Relaxed structures: CaRhAs

Hydrostatic pressure was applied to CaRhAs. The atoms and the lattice relaxed at each pressure.

CaRhAs (P213), relaxed in LDA (VASP):
{"group": "P2_13", "cell": {"a": 6.27}, "sites": [["As", "4a", 0.0695, 0.5695, 0.9305], ["Ca", "4a", 0.138, 0.138, 0.138], ["Rh", "4a", 0.1736, 0.3264, 0.6736]]}

CaRhAs (P213), relaxed in SCAN+rVV10 (VASP):
{"group": "P2_13", "cell": {"a": 6.315}, "sites": [["As", "4a", 0.0739, 0.5739, 0.9261], ["Ca", "4a", 0.1365, 0.1365, 0.1365], ["Rh", "4a", 0.172, 0.328, 0.672]]}

CaRhAs (P213), at 2 GPa, relaxed in r2SCAN (VASP):
{"group": "P2_13", "cell": {"a": 6.321}, "sites": [["As", "4a", 0.0706, 0.5706, 0.9294], ["Ca", "4a", 0.1372, 0.1372, 0.1372], ["Rh", "4a", 0.1716, 0.3284, 0.6716]]}

CaRhAs (P213), at 2 GPa, relaxed in PBEsol (Quantum ESPRESSO):
{"group": "P2_13", "cell": {"a": 6.287}, "sites": [["As", "4a", 0.0686, 0.5686, 0.9314], ["Ca", "4a", 0.1381, 0.1381, 0.1381], ["Rh", "4a", 0.1737, 0.3263, 0.6737]]}

CaRhAs (P213), at 2 GPa, relaxed in LDA (VASP):
{"group": "P2_13", "cell": {"a": 6.228}, "sites": [["As", "4a", 0.068, 0.568, 0.932], ["Ca", "4a", 0.1382, 0.1382, 0.1382], ["Rh", "4a", 0.1747, 0.3253, 0.6747]]}

CaRhAs (P213), at 4 GPa, relaxed in r2SCAN (VASP):
{"group": "P2_13", "cell": {"a": 6.28}, "sites": [["As", "4a", 0.0693, 0.5693, 0.9307], ["Ca", "4a", 0.1371, 0.1371, 0.1371], ["Rh", "4a", 0.1725, 0.3275, 0.6725]]}

CaRhAs (P213), at 4 GPa, relaxed in PBEsol (Quantum ESPRESSO):
{"group": "P2_13", "cell": {"a": 6.245}, "sites": [["As", "4a", 0.0672, 0.5672, 0.9328], ["Ca", "4a", 0.1382, 0.1382, 0.1382], ["Rh", "4a", 0.1748, 0.3252, 0.6748]]}

CaRhAs (P213), at 4 GPa, relaxed in LDA (VASP):
{"group": "P2_13", "cell": {"a": 6.189}, "sites": [["As", "4a", 0.0667, 0.5667, 0.9333], ["Ca", "4a", 0.1383, 0.1383, 0.1383], ["Rh", "4a", 0.1757, 0.3243, 0.6757]]}

CaRhAs (P213), at 6 GPa, relaxed in r2SCAN (VASP):
{"group": "P2_13", "cell": {"a": 6.241}, "sites": [["As", "4a", 0.0681, 0.5681, 0.9319], ["Ca", "4a", 0.137, 0.137, 0.137], ["Rh", "4a", 0.1733, 0.3267, 0.6733]]}

CaRhAs (P213), at 6 GPa, relaxed in PBEsol (Quantum ESPRESSO):
{"group": "P2_13", "cell": {"a": 6.207}, "sites": [["As", "4a", 0.0658, 0.5658, 0.9342], ["Ca", "4a", 0.1382, 0.1382, 0.1382], ["Rh", "4a", 0.1757, 0.3243, 0.6757]]}

CaRhAs (P213), at 6 GPa, relaxed in LDA (VASP):
{"group": "P2_13", "cell": {"a": 6.154}, "sites": [["As", "4a", 0.0655, 0.5655, 0.9345], ["Ca", "4a", 0.1384, 0.1384, 0.1384], ["Rh", "4a", 0.1766, 0.3234, 0.6766]]}
